Relaxed structures: amorphous SiO2/HfO2 with an oxide layer of 50% Ba and 50% Lu

Each slab has the added oxide between SiO2 below and HfO2 above. Learned potentials melted, quenched and relaxed it. DFT then relaxed only its middle, for up to 12 steps.

A slab (Ba4Hf24Lu4O106Si24), relaxed in r2SCAN:
162
Lattice="10.5 0 0 0 10.5 0 0 0 29" pbc="T T F"
O 7.792 6.409 5.054
O 9.318 0.576 5.167
O 4.4 3.028 5.244
O 6.5 4.325 5.207
O 5.131 6.697 5.162
O 0.735 9.336 5.191
O 9.634 3.344 5.338
O 1.735 3.892 5.429
O 7.236 1.981 5.492
O 10.344 5.91 5.545
O 2.828 7.731 5.451
Si 6.416 5.857 5.628
Si 8.843 1.992 5.828
Si 5.953 2.95 5.809
O 9.013 8.357 5.807
Si 0.259 4.372 5.948
Si 9.833 9.723 5.904
Si 9.035 6.769 6.009
Si 2.049 9.017 6.049
Si 3.193 3.701 6.157
O 2.794 10.474 6.156
Si 3.943 6.858 6.264
O 3.531 5.275 6.638
O 3.059 2.506 7.279
O 6.294 5.914 7.258
O 9.304 1.963 7.397
O 5.747 2.725 7.398
Si 2.815 0.906 7.509
O 4.352 7.884 7.501
O 1.593 8.544 7.531
O 9.842 10.011 7.504
O 0.318 4.396 7.576
O 8.743 6.346 7.582
Si 10.226 0.905 8.231
O 1.346 0.961 8.2
O 3.918 0.04 8.394
Si 7.461 5.685 8.36
O 7.516 4.09 8.677
Si 4.196 8.925 8.754
Si 6.266 3.011 8.944
Si 1.036 5.006 8.908
O 2.646 4.872 9.039
O 0.821 6.609 9.087
Si 1.418 8.103 9.065
O 4.967 3.768 9.624
O 5.564 8.822 9.589
O 9.699 0.714 9.749
O 7.131 6.568 9.653
O 2.912 8.41 9.666
O 6.794 1.873 9.883
O 8.164 8.947 9.941
O 0.376 8.895 10.034
O 0.367 4.23 10.172
Si 3.725 4.569 10.237
Si 6.839 8.051 10.248
Si 9.503 9.719 10.438
O 4.224 5.845 11.075
O 2.766 3.614 11.216
Si 1.144 3.905 11.59
O 6.529 7.741 11.799
Ba 8.33 1.92 11.873
O 9.456 9.93 12.002
O 0.623 2.568 12.277
Ba 2.864 1.159 12.429
O 1.064 5.218 12.548
Hf 5.356 6.401 12.689
O 5.928 4.457 12.776
Ba 0.274 7.845 12.819
O 5.589 1.772 13.162
O 2.18 9.35 13.481
O 3.623 7.038 13.583
Si 5.348 3.296 13.729
O 4.806 9.424 13.698
O 3.723 3.407 14.037
Si 3.456 8.592 14.1
Lu 2.097 4.915 14.414
O 6.311 6.676 14.524
Hf 5.947 0.306 14.639
O 7.816 0.929 14.74
O 6.035 3.408 15.215
O 9.104 8.37 15.176
O 1.341 6.763 15.306
O 0.744 3.849 15.693
O 3.311 8.607 15.763
O 4.654 1.021 15.852
Hf 7.396 7.479 15.86
O 3.541 5.207 16.023
O 10.28 1.433 16.139
Ba 8.403 3.527 16.239
O 6.603 9.374 16.211
Lu 8.906 10.367 16.24
Lu 4.235 3.187 16.354
O 8.821 6.071 16.398
O 2.409 1.922 16.452
Hf 10.373 7.281 16.482
Si 0.898 2.506 16.587
Lu 3.081 10.438 16.938
Hf 3.072 6.832 16.983
O 10.201 9.024 17.505
O 1.315 7.205 17.959
O 7.33 7.643 17.989
O 7.826 0.355 18.083
O 4.5 8.122 18.062
O 0.661 2.746 18.176
O 5.244 3.277 18.31
O 4.573 0.306 18.35
Hf 6.18 9.435 18.414
O 3.471 5.771 18.631
O 7.725 4.677 18.721
O 1.759 10.434 18.735
Si 6.294 4.129 19.262
Hf 0.702 8.705 19.306
Hf 0.95 1.545 19.722
Hf 7.759 6.66 19.688
Hf 4.739 1.61 19.8
Hf 4.279 7.016 19.806
Hf 8.323 0.88 19.987
O 5.842 5.505 19.981
O 10.022 10.38 19.99
O 6.305 0.211 20.1
O 9.515 7.669 20.068
O 2.826 2.273 20.192
O 6.239 8.032 20.2
O 9.583 2.425 20.269
O 6.394 2.847 20.317
O 2.598 8.092 20.276
O 0.941 1.452 21.935
O 4.438 1.454 21.935
O 7.939 1.454 21.937
O 0.941 6.704 21.927
O 4.442 6.705 21.927
O 7.943 6.705 21.929
O 0.941 3.979 22.125
O 4.438 3.979 22.122
O 7.94 3.981 22.125
O 0.941 9.231 22.125
O 4.446 9.232 22.124
O 7.944 9.234 22.121
Hf 2.689 2.862 22.417
Hf 6.188 2.865 22.414
Hf 9.689 2.865 22.416
Hf 2.693 8.117 22.408
Hf 6.194 8.117 22.408
Hf 9.691 8.116 22.41
Hf 0.941 0.199 23.519
Hf 4.444 0.2 23.518
Hf 7.943 0.2 23.518
Hf 0.942 5.452 23.512
Hf 4.44 5.452 23.51
Hf 7.941 5.453 23.512
O 2.689 1.493 23.893
O 6.186 1.497 23.891
O 9.693 1.495 23.891
O 2.691 4.303 23.942
O 6.189 4.307 23.936
O 9.69 4.305 23.94
O 2.69 6.745 23.88
O 6.191 6.748 23.882
O 9.694 6.746 23.884
O 2.694 9.55 23.938
O 6.196 9.553 23.94
O 9.689 9.552 23.943

A slab (Ba4Hf24Lu4O106Si24), relaxed in r2SCAN:
162
Lattice="10.5 0 0 0 10.5 0 0 0 29" pbc="T T F"
O 3.676 7.601 5.059
O 3.082 10.198 5.193
O 2.661 4.949 5.349
O 5.307 5.463 5.274
O 2.122 2.226 5.356
O 0.123 4.007 5.551
O 5.762 9.239 5.566
Si 3.829 6.07 5.656
Si 4.127 9.036 5.738
O 0.396 0.261 5.784
O 7.866 4.524 5.808
O 7.292 7.121 5.799
Si 1.979 0.696 5.931
O 8.884 2.026 5.909
Si 1.704 3.715 5.912
O 8.358 9.813 5.863
Si 9.169 3.607 6.233
Si 6.698 5.622 6.155
Si 7.172 8.71 6.232
Si 9.377 0.523 6.361
O 3.804 6.419 7.239
O 4.008 9.13 7.355
O 2.336 0.606 7.526
O 1.901 3.538 7.515
O 6.119 5.39 7.707
O 9.402 3.874 7.818
O 7.287 8.563 7.866
O 9.405 0.626 7.988
O 8.967 6.445 8.102
Si 4.685 5.792 8.43
Si 3.455 10.267 8.35
Si 9.754 5.168 8.723
O 0.86 5.498 8.775
Si 8.414 7.812 8.776
O 9.828 8.727 8.762
O 4.608 0.813 8.873
Si 2.043 4.27 8.944
O 3.606 4.728 9.031
Si 9.758 10.263 9.317
O 5.033 6.768 9.639
O 2.737 9.501 9.566
O 0.594 0.259 10.09
O 9.028 5.075 10.208
O 1.691 3.596 10.324
O 7.987 7.879 10.294
Si 4.502 1.167 10.486
O 8.71 10.285 10.56
Si 2.034 0.001 10.698
O 2.898 1.345 10.72
O 5.28 2.53 10.725
Ba 1.712 7.183 10.723
Si 5.266 6.527 11.253
Si 8.655 8.835 11.478
O 4.894 10.428 11.499
O 4.686 5.033 11.601
Si 8.062 5.286 11.575
O 6.801 6.359 11.592
O 7.174 3.882 11.687
O 4.363 7.791 11.762
O 10.115 8.255 11.85
Si 5.564 3.674 11.856
Si 1.356 3.709 12.002
O 2.405 9.615 12.015
O 1.217 5.308 12.216
O 0.161 2.715 12.269
Si 4.044 9.294 12.352
O 7.735 9.194 12.712
Ba 8.569 1.645 12.787
O 8.885 5.635 12.846
O 2.673 3.2 12.875
O 5.241 3.023 13.288
Lu 0.058 6.689 13.628
O 4.144 9.261 13.927
Si 3.764 3.023 14.06
O 2.035 7.397 14.268
O 4.738 6.799 14.38
O 3.636 1.599 14.826
Lu 7.935 9.152 14.829
O 9.098 0.413 14.871
Si 3.496 7.717 14.93
O 10.478 5.125 15.043
O 3.733 4.265 15.096
O 9.568 7.775 15.243
O 6.344 0.018 15.398
O 6.893 4.638 15.473
Ba 0.86 10.173 15.539
Hf 4.536 0.127 15.92
Lu 1.809 5.179 15.981
Hf 5.295 5.62 15.953
Lu 8.655 5.742 16.004
O 6.867 7.389 16.026
O 3.329 8.965 16.081
O 3.397 6.657 16.383
Ba 7.397 2.295 16.711
O 2.217 0.97 17.462
O 4.947 1.388 17.474
O 8.852 4.216 17.51
O 1.883 3.872 17.641
O 4.797 4.174 17.583
O 0.922 6.312 17.561
O 5.15 9.329 17.745
O 8.676 9.29 17.735
Hf 6.912 8.118 17.899
O 1.514 8.891 17.999
Hf 3.36 2.573 18.088
Hf 3.427 7.993 18.069
O 5.459 6.701 18.153
O 8.398 6.714 18.191
Hf 10.253 7.762 18.367
O 10.373 1.018 19.034
O 7.037 1.098 19.146
Hf 1.646 0.078 19.241
Hf 8.769 4.957 19.311
Hf 1.475 5.117 19.278
Hf 4.965 5.133 19.335
O 3.161 6.379 19.256
Hf 8.726 0.035 19.404
Hf 5.224 0.163 19.351
O 3.448 1.245 19.655
O 6.84 4.322 19.748
O 3.468 9.184 19.747
O 3.355 3.867 19.801
O 10.407 3.861 19.849
O 10.364 6.394 19.784
O 6.833 9.074 19.791
O 10.31 9.111 19.877
O 1.627 5.083 21.471
O 5.129 5.086 21.473
O 8.618 5.084 21.475
O 1.625 10.332 21.467
O 5.125 10.335 21.461
O 8.616 10.334 21.463
O 1.63 2.554 21.66
O 5.126 2.557 21.665
O 8.625 2.558 21.663
O 1.628 7.804 21.662
O 5.131 7.804 21.666
O 8.627 7.804 21.663
Hf 3.38 8.918 21.946
Hf 6.878 8.92 21.947
Hf 10.377 8.919 21.948
Hf 3.378 3.671 21.953
Hf 6.876 3.674 21.956
Hf 10.378 3.671 21.952
Hf 1.627 1.082 23.05
Hf 5.126 1.08 23.049
Hf 8.624 1.083 23.049
Hf 1.629 6.334 23.054
Hf 5.13 6.333 23.059
Hf 8.627 6.335 23.058
O 3.378 5.037 23.428
O 6.875 5.037 23.437
O 10.379 5.037 23.426
O 3.379 10.284 23.419
O 6.872 10.287 23.421
O 10.37 10.287 23.419
O 3.375 2.226 23.479
O 6.876 2.229 23.479
O 10.378 2.227 23.472
O 3.378 7.479 23.477
O 6.88 7.482 23.481
O 10.378 7.48 23.477

A slab (Ba4Hf24Lu4O106Si24), relaxed in r2SCAN:
162
Lattice="10.5 0 0 0 10.5 0 0 0 30" pbc="T T F"
O 2.317 4.683 5.488
O 4.77 3.497 5.682
O 10.159 4.002 5.651
O 4.715 6.122 5.759
O 7.372 3.883 6.04
Si 3.841 4.795 6.081
O 1.594 2.268 6.262
Si 1.159 3.825 6.277
O 6.919 7.622 6.293
O 6.469 1.469 6.514
O 2.811 0.039 6.634
Si 6.066 3.047 6.565
Si 8.874 3.632 6.602
O 8.157 9.908 6.635
Si 5.41 7.195 6.769
O 4.389 8.449 6.837
O 8.982 2.022 6.896
O 9.612 7.793 7.049
Si 7.846 0.887 7.191
Si 8.081 8.376 7.176
Si 2.26 1.358 7.411
Si 3.17 9.232 7.528
O 3.602 4.779 7.68
O 1.856 8.238 7.694
O 1.033 4.197 7.864
O 8.996 4.578 7.925
O 5.712 3.369 8.137
O 3.384 2.216 8.223
Si 0.318 7.854 8.17
O 5.585 6.609 8.284
O 1.217 0.791 8.514
Si 4.162 3.597 8.622
O 7.567 8.204 8.736
O 7.768 0.681 8.777
Si 10.361 4.846 8.778
O 0.245 6.421 8.943
O 3.718 9.927 8.904
O 10.392 9.069 9.146
Si 6.397 7.33 9.472
Si 0.794 10.283 9.757
O 7.511 3.337 9.93
Si 7.233 1.702 10
O 3.813 3.89 10.134
O 10.299 4.177 10.232
O 5.364 8.287 10.226
O 5.68 1.487 10.274
O 7.101 6.095 10.311
Si 3.799 8.971 10.511
Lu 3.62 1.252 10.607
O 2.084 9.799 10.569
O 10.47 0.672 10.789
Si 7.148 4.578 10.92
O 3.153 7.567 11.128
O 8.098 1.271 11.325
O 4.231 10.066 11.616
O 5.778 4.328 11.726
Si 4.194 4.004 11.751
Si 9.991 4.184 11.837
Si 9.578 1.154 12.045
O 8.358 4.535 12.042
O 3.709 2.585 12.279
O 10.129 2.659 12.41
O 3.4 5.241 12.433
Si 3.337 6.881 12.585
O 0.271 5.224 12.703
Ba 6.227 0.385 12.942
O 9.516 0.23 13.331
O 4.704 7.346 13.301
Ba 9.389 7.578 13.448
O 2.081 7.211 13.558
O 7.014 6.083 13.765
O 6.996 8.663 13.774
O 6.617 2.73 14.024
Si 6.111 7.376 14.119
Hf 7.652 4.311 14.377
Ba 1.517 4.2 14.845
O 1.406 9.48 14.908
Si 1.694 7.883 15.037
O 5.236 0.131 15.3
O 9.423 4.317 15.293
O 0.39 7.085 15.548
Lu 9.724 0.108 15.631
O 3.156 2.083 15.602
O 5.885 7.454 15.72
O 7.68 0.661 15.779
Lu 6.09 2.05 15.98
O 3.016 7.757 15.953
O 8.67 8.623 16.044
Lu 3.329 10.059 15.994
O 6.995 4.181 16.226
Hf 6.69 9.416 16.307
O 10.104 2.031 16.727
O 4.284 5.081 17.068
Si 3.148 2.15 17.201
Hf 8.934 3.924 17.274
Hf 4.485 7.059 17.298
O 4.781 9.127 17.326
Hf 9.927 7.708 17.519
O 0.07 9.871 17.543
O 2.602 0.661 17.71
O 4.691 2.384 17.698
O 2.047 3.087 17.957
O 8.862 5.91 18.048
O 1.101 6.838 18.121
O 7.089 9.96 18.144
O 7.303 2.947 18.221
Hf 0.39 1.191 18.443
Hf 5.574 4.291 18.393
O 6.171 6.316 18.396
O 9.817 3.234 18.994
O 3.753 7.322 19.124
O 9 8.145 19.297
O 9.311 0.828 19.681
Hf 7.672 6.55 19.689
O 4.249 4.058 19.806
Hf 2.045 6.713 19.818
Ba 3.979 9.844 19.782
Hf 7.909 9.846 19.877
Hf 8.169 2.619 20.019
Hf 2.473 3.268 19.981
O 1.573 1.448 20.201
O 7.103 4.604 20.23
O 6.796 1.139 20.433
O 1.39 4.804 20.414
O 6.679 8.197 20.428
O 1.431 8.354 20.489
O 2.691 2.983 22.058
O 7.942 2.98 22.062
O 2.687 6.49 22.056
O 7.939 6.479 22.06
O 2.693 9.981 22.054
O 7.945 9.974 22.062
O 0.166 2.983 22.25
O 0.163 6.483 22.25
O 0.168 9.982 22.249
O 5.418 2.981 22.256
O 5.414 6.481 22.253
O 5.419 9.981 22.255
Hf 1.284 1.232 22.539
Hf 6.534 1.23 22.548
Hf 1.28 4.735 22.541
Hf 6.531 4.733 22.546
Hf 1.283 8.233 22.538
Hf 6.532 8.231 22.546
Hf 3.947 2.98 23.642
Hf 9.198 2.98 23.643
Hf 3.943 6.482 23.641
Hf 9.196 6.481 23.642
Hf 3.946 9.98 23.64
Hf 9.201 9.978 23.642
O 2.655 1.233 24.011
O 7.907 1.233 24.017
O 2.651 4.737 24.012
O 7.905 4.733 24.016
O 2.654 8.237 24.012
O 7.905 8.23 24.018
O 5.095 1.23 24.068
O 10.348 1.23 24.063
O 5.092 4.732 24.068
O 10.345 4.732 24.065
O 5.094 8.229 24.068
O 10.347 8.231 24.065

A slab (Ba4Hf24Lu4O106Si24), relaxed in r2SCAN:
162
Lattice="10.5 0 0 0 10.5 0 0 0 29" pbc="T T F"
O 1.498 8.148 5.006
O 4.139 8.991 5.136
O 9.318 9.075 5.108
O 3.448 6.298 5.426
O 6.758 9.815 5.375
Si 2.994 7.885 5.609
Si 0.307 8.926 5.797
O 0.81 10.486 5.9
Si 8.231 9.89 6.034
Si 5.265 9.789 6.062
O 5.073 0.924 6.236
O 8.931 0.849 6.425
O 4.364 3.748 6.466
O 0.397 2.699 6.678
Si 3.603 5.219 6.686
Si 0.012 1.104 6.788
Si 4.455 2.186 7.073
O 2.082 4.79 7.117
O 2.825 8.132 7.217
O 10.45 8.149 7.215
O 2.952 1.601 7.272
O 5.263 8.869 7.439
O 8.076 9.159 7.467
Si 1.056 3.74 7.787
O 4.382 6.175 7.794
O 8.307 6.559 7.886
Si 9.045 8.014 8.045
Si 4.171 7.804 8.075
O 0.596 0.721 8.287
O 5.297 2.321 8.472
Si 2.056 1.378 8.605
O 6.665 4.502 8.587
O 10.365 4.466 8.593
O 1.751 2.932 8.977
Si 7.671 5.707 9.155
Si 5.565 3.6 9.45
O 4.098 4.314 9.605
O 3.918 7.952 9.639
O 9.399 8.396 9.571
O 2.741 0.9 9.984
Si 10.45 4.884 10.13
O 1.536 5.373 10.208
O 8.96 5.554 10.193
O 6.671 6.474 10.191
Si 2.91 4.557 10.678
O 6.089 3.165 10.911
Si 8.957 9.003 11.017
O 7.335 8.795 11.126
Si 3.992 8.321 11.194
O 4.432 9.853 11.265
O 2.498 3.2 11.431
O 9.276 10.484 11.413
Si 2.447 1.585 11.471
O 10.347 3.918 11.457
Si 6.69 7.386 11.525
O 3.576 5.465 11.837
O 5.162 7.519 11.988
O 2.64 7.886 12.007
O 1.121 1.019 12.074
O 9.642 7.919 12.088
Si 6.324 2.691 12.492
Si 4.779 0.167 12.625
O 6.14 1.025 12.564
O 3.628 1.342 12.587
Lu 9.644 1.706 12.59
Si 2.735 6.424 12.821
O 7.849 2.838 12.924
O 1.235 5.781 12.929
O 7.389 6.931 12.938
Si 0.117 4.592 12.95
Si 8.999 7.06 13.338
O 9.349 5.466 13.405
O 5.223 3.36 13.495
Ba 1.023 9.507 13.84
O 0.452 3.35 13.862
O 4.608 9.734 13.892
O 3.235 6.598 14.303
O 9.875 0.844 14.502
Hf 3.665 2.676 14.716
O 9.453 7.736 14.694
O 2.44 1.132 14.978
Ba 5.605 7.031 15.049
Ba 7.499 1.117 15.672
Lu 0.577 2.171 15.712
Ba 0.964 6.314 15.807
O 4.887 1.854 15.914
Lu 3.954 10.257 15.898
O 2.416 3.692 15.991
O 2.28 8.9 16.249
O 5.763 9.136 16.301
O 9.356 3.127 16.352
O 7.391 2.31 17.987
O 0.456 4.898 17.992
O 3.997 5.019 17.951
O 0.412 7.588 17.998
O 7.559 7.6 18.002
O 0.325 10.088 18.041
O 0.957 2.238 18.123
Hf 2.295 3.824 18.108
O 7.477 4.878 18.061
O 4.028 7.702 18.058
O 7.638 10.135 18.078
O 3.998 10.204 18.068
Hf 9.066 3.597 18.217
Hf 2.221 8.829 18.25
Hf 5.839 8.804 18.284
Lu 5.642 3.543 18.433
Hf 9.219 8.758 18.493
O 3.619 2.469 18.686
Hf 0.399 0.882 19.535
Hf 7.514 1.004 19.58
Hf 0.465 6.192 19.603
Hf 7.484 6.194 19.59
Hf 4.024 6.284 19.563
Hf 4.154 0.867 19.683
O 9.27 2.109 19.66
O 5.784 7.348 19.796
O 2.211 7.367 19.761
O 5.799 2.039 19.94
O 9.24 7.372 19.929
O 2.215 4.785 19.992
O 9.258 4.849 20.036
O 5.795 10.041 20.008
O 2.225 10.332 19.968
O 5.719 4.871 20.087
O 9.263 10.079 20.09
O 3.988 0.744 21.722
O 7.508 0.746 21.727
O 0.503 0.752 21.728
O 0.505 6.001 21.723
O 4.005 5.997 21.726
O 7.486 6 21.728
O 0.499 3.478 21.925
O 3.998 3.468 21.909
O 7.493 3.474 21.915
O 0.503 8.724 21.915
O 4.002 8.72 21.917
O 7.505 8.724 21.925
Hf 2.251 4.591 22.206
Hf 5.743 4.593 22.21
Hf 9.246 4.589 22.208
Hf 2.252 9.841 22.208
Hf 5.751 9.835 22.207
Hf 9.255 9.843 22.214
Hf 0.5 2.005 23.312
Hf 3.995 2.004 23.304
Hf 7.496 2.007 23.306
Hf 0.503 7.257 23.306
Hf 4.001 7.253 23.31
Hf 7.5 7.253 23.312
O 2.247 0.713 23.684
O 5.746 0.713 23.67
O 9.253 0.715 23.685
O 2.253 3.155 23.735
O 5.743 3.154 23.735
O 9.242 3.154 23.734
O 2.253 5.964 23.678
O 5.746 5.961 23.688
O 9.248 5.964 23.674
O 2.251 8.406 23.736
O 5.75 8.403 23.737
O 9.256 8.403 23.737

A slab (Ba4Hf24Lu4O106Si24), relaxed in r2SCAN:
162
Lattice="10.5 0 0 0 10.5 0 0 0 29" pbc="T T F"
O 9.98 6.447 5.019
O 8.835 9.25 5.039
O 8.344 1.584 5.446
O 1.002 4.284 5.365
Si 9.176 7.733 5.657
O 4.013 0.08 5.82
O 3.7 4.014 5.782
O 8.813 4.104 5.76
O 7.734 7.048 5.849
O 5.351 8.254 5.813
O 2.123 1.965 5.885
Si 10.143 5.045 5.859
Si 8.335 0.041 5.968
O 6.27 3.27 6.031
Si 2.203 3.553 6.19
O 1.362 9.98 6.244
Si 7.845 2.907 6.281
O 6.756 10.362 6.308
O 5.545 5.747 6.4
Si 5.262 9.753 6.436
Si 2.582 0.539 6.473
Si 6.294 7.138 6.53
Si 5.084 4.227 6.599
O 10.095 8.07 6.954
O 9.394 0.018 7.223
Si 0.196 9.522 7.309
O 10.331 5.324 7.461
O 1.98 3.914 7.779
O 7.871 2.614 7.896
O 4.989 9.603 8.023
O 2.798 0.661 8.072
O 6.611 7.559 8.078
O 4.756 4.007 8.168
Si 0.583 4.335 8.508
O 10.26 2.956 8.681
O 0.914 9.46 8.758
Si 6.054 8.789 8.989
Si 8.816 2.521 9.196
O 7.344 9.652 9.43
Si 2.104 10.437 9.379
O 9 1.06 9.816
Si 4.757 4.047 9.786
O 0.894 5.159 9.839
O 2.914 9.316 10.189
O 4.665 2.508 10.33
O 8.354 3.601 10.27
O 6.062 4.85 10.319
O 5.3 8.351 10.322
O 1.49 1.013 10.408
O 3.48 4.846 10.441
Si 7.935 0.121 10.598
Si 1.959 4.798 11.027
Si 7.564 4.825 10.977
O 6.819 1.204 11.065
O 8.47 6.097 11.127
Ba 10.376 7.822 11.064
Si 4.146 9.045 11.25
Si 5.29 1.509 11.451
O 4.565 0.102 11.622
O 1.685 3.312 11.597
Si 1.265 1.754 11.848
O 8.585 9.813 11.805
O 1.583 5.823 12.184
O 7.338 4.229 12.508
O 3.83 8.105 12.452
O 10.327 1.772 12.551
O 5.375 2.406 12.835
O 0.798 9.495 12.817
O 2.321 1.175 12.969
Si 6.764 3.02 13.392
Ba 10.06 4.438 13.505
Ba 3.681 5.968 13.642
Lu 9.377 0.057 13.699
O 7.853 1.931 13.834
Si 1.808 10.321 13.751
O 3.014 9.657 14.547
O 6.467 3.819 14.828
O 9.418 8.568 14.852
O 0.772 0.242 14.998
O 6.14 8.687 15.253
O 2.062 4.657 15.418
O 7.989 6.152 15.382
Si 6.723 5.223 15.721
O 2.491 7.402 15.767
Hf 4.246 8.72 15.81
O 9.465 3.78 15.884
O 5.303 5.964 15.931
O 8.369 0.275 16.006
Lu 7.979 2.399 15.96
Hf 7.891 8.601 16.125
Lu 0.744 8.745 16.106
Ba 2.031 2.148 16.298
O 4.312 10.394 16.745
Hf 2.077 5.741 16.996
O 7.001 4.543 17.215
Lu 9.258 5.369 17.322
O 0.361 6.882 17.407
O 9.614 9.053 17.529
O 7.315 7.179 17.732
O 4.225 7.687 17.668
O 10.416 1.614 17.843
O 4.183 2.35 17.761
O 7.226 1.863 17.918
O 0.852 4.346 17.973
Hf 5.477 6.056 18.12
O 7.004 9.777 18.09
Hf 8.864 0.408 18.247
Hf 5.372 0.716 18.193
O 3.587 5.094 18.222
O 1.764 9.237 18.339
O 8.956 4.287 19.129
Hf 0.152 3.009 19.283
Hf 0.158 8.238 19.276
Hf 3.439 8.519 19.313
Hf 7.26 3.291 19.424
Hf 3.886 3.381 19.385
O 5.691 4.573 19.515
Hf 7.428 8.318 19.452
O 4.613 10.049 19.514
O 2.058 2.426 19.767
O 9.018 7.071 19.819
O 5.563 7.298 19.815
O 9.087 9.645 19.81
O 8.884 1.857 19.897
O 5.502 2.036 19.902
O 1.905 7.213 19.906
O 0.226 3.131 21.507
O 3.725 3.13 21.511
O 7.229 3.134 21.513
O 0.231 8.38 21.52
O 3.74 8.383 21.518
O 7.235 8.385 21.523
O 0.231 0.606 21.702
O 3.731 0.607 21.708
O 7.231 0.611 21.714
O 0.231 5.859 21.706
O 3.731 5.86 21.705
O 7.231 5.861 21.713
Hf 1.98 1.725 21.992
Hf 5.48 1.725 21.999
Hf 8.982 1.726 21.995
Hf 1.982 6.976 22
Hf 5.482 6.977 22.005
Hf 8.982 6.979 22.005
Hf 0.229 4.389 23.09
Hf 3.727 4.39 23.092
Hf 7.229 4.391 23.097
Hf 0.233 9.643 23.098
Hf 3.732 9.642 23.099
Hf 7.232 9.643 23.104
O 1.979 0.293 23.523
O 5.479 0.293 23.528
O 8.986 0.294 23.525
O 1.978 3.1 23.461
O 5.478 3.1 23.466
O 8.98 3.101 23.464
O 1.98 5.54 23.521
O 5.477 5.539 23.528
O 8.982 5.54 23.525
O 1.984 8.351 23.469
O 5.483 8.353 23.474
O 8.983 8.352 23.477

A slab (Ba4Hf24Lu4O106Si24), relaxed in r2SCAN:
162
Lattice="10.5 0 0 0 10.5 0 0 0 29" pbc="T T F"
O 6.786 10.088 5.065
O 1.712 0.873 5.194
O 9.535 0.22 5.271
O 4.285 0.281 5.258
O 4.627 8.132 5.325
O 7.779 2.079 5.625
O 3.583 2.873 5.617
O 4.343 5.45 5.572
O 2.183 6.984 5.64
Si 5.308 9.598 5.676
Si 8.001 0.454 5.803
Si 3.167 1.306 5.826
O 9.868 6.897 5.95
Si 0.483 0.132 6.005
Si 3.774 6.914 6.036
O 8.024 4.979 6.216
O 0.832 9.074 6.279
Si 4.42 4.039 6.4
Si 0.841 7.464 6.428
Si 7.532 3.424 6.548
O 5.934 3.531 6.607
Si 8.569 6.41 6.839
O 7.524 7.674 7.081
O 5.565 9.463 7.273
O 7.997 10.326 7.332
O 3.092 1.121 7.431
O 0.487 0.898 7.452
O 3.866 6.94 7.681
Si 7.041 9.083 7.835
O 8.294 2.97 7.9
O 3.903 4.361 7.914
O 1.005 6.893 7.952
O 9.058 6.115 8.349
Si 1.804 0.98 8.397
Si 3.947 5.738 8.787
Si 10.487 6.279 9.082
O 6.952 9.045 9.428
Si 7.827 3.083 9.527
O 1.783 10.186 9.467
O 1.593 2.038 9.584
O 6.263 2.81 9.566
O 0.584 4.845 9.641
O 5.331 5.85 9.621
O 4.734 0.141 9.839
O 2.825 5.909 9.892
Lu 4.495 2.135 10.296
O 8.134 4.5 10.325
O 10.36 7.209 10.427
Si 5.765 9.582 10.438
O 8.685 2.065 10.47
Si 1.318 0.705 10.65
Si 1.822 4.951 10.704
O 4.981 8.189 10.866
Si 5.457 6.645 11.047
O 2.717 3.676 11.245
O 10.394 0.44 11.325
O 6.998 6.531 11.552
O 2.352 1.129 11.829
Si 9.596 1.833 11.785
Si 7.92 5.189 11.77
O 6.451 10.213 11.76
O 0.385 2.894 11.857
O 1.355 5.764 12.013
Si 0.016 6.755 12.006
O 4.548 6.043 12.224
O 4.953 1.89 12.252
Si 1.933 2.666 12.321
O 9.299 5.76 12.42
Si 5.513 0.51 12.887
O 7.244 4.314 12.944
Ba 2.958 8.092 13.027
O 0.308 7.793 13.158
O 9.026 1.883 13.265
O 4.469 9.938 13.481
O 2.158 2.883 13.847
Lu 5.567 5.33 13.956
O 6.486 0.876 14.117
Lu 7.437 2.656 14.587
O 3.522 5.386 14.866
O 5.518 3.533 15.016
O 5.371 6.964 15.39
Lu 3.498 3.157 15.478
Ba 10.222 6.37 15.485
Ba 0.218 2.058 15.584
Ba 6.13 9.441 15.587
O 8.348 4.326 15.984
Si 3.911 6.51 15.956
O 2.868 7.782 16.033
O 2.666 1.232 16.131
O 8.222 1.343 16.309
O 1.728 4.264 16.365
O 8.428 7.975 16.422
O 3.84 6.036 17.558
Hf 7.674 4.472 17.794
O 4.056 9.748 17.836
O 3.746 2.924 17.863
Hf 2.772 0.993 18.031
O 6.41 2.789 17.956
O 6.5 6.218 17.974
O 1.423 9.735 18.02
O 1.302 6.428 18.087
Hf 2.728 8.105 18.078
O 6.897 9.758 18.132
Hf 7.8 1.242 18.187
O 1.201 2.524 18.173
Hf 2.323 4.452 18.17
Hf 7.887 7.757 18.219
O 9.04 5.895 18.46
O 8.91 3.086 18.641
O 9.518 0.709 19.161
O 9.512 8.222 19.358
Hf 5.137 2.857 19.532
O 4.177 7.914 19.49
Hf 5.357 9.765 19.491
O 4.223 1.032 19.57
Hf 5.266 6.178 19.581
Hf 0.073 6.428 19.624
Hf 10.495 2.534 19.688
O 4.009 4.593 19.693
Hf 0.289 9.749 19.665
O 0.934 4.489 19.901
O 6.657 1.045 19.998
O 6.594 4.497 19.979
O 1.48 8.018 20.017
O 6.625 7.958 20.009
O 1.422 0.959 20.066
O 8.445 2.748 21.611
O 3.194 2.751 21.615
O 8.443 6.246 21.612
O 3.194 6.25 21.614
O 3.194 9.748 21.614
O 8.443 9.746 21.613
O 0.665 2.748 21.811
O 5.916 2.747 21.809
O 0.666 6.249 21.809
O 5.915 6.247 21.807
O 0.666 9.749 21.81
O 5.915 9.747 21.808
Hf 1.778 0.999 22.098
Hf 7.028 0.997 22.094
Hf 1.779 4.5 22.098
Hf 7.029 4.497 22.094
Hf 1.78 7.999 22.097
Hf 7.028 7.998 22.095
Hf 4.443 2.747 23.2
Hf 9.691 2.747 23.198
Hf 4.442 6.247 23.198
Hf 9.691 6.246 23.198
Hf 4.442 9.746 23.199
Hf 9.692 9.746 23.199
O 0.337 0.997 23.622
O 3.145 1 23.572
O 5.587 0.997 23.621
O 8.394 1 23.57
O 0.335 4.497 23.62
O 3.145 4.504 23.574
O 5.587 4.496 23.62
O 8.395 4.499 23.571
O 0.337 7.998 23.622
O 3.145 8 23.573
O 5.588 7.996 23.618
O 8.394 7.998 23.57
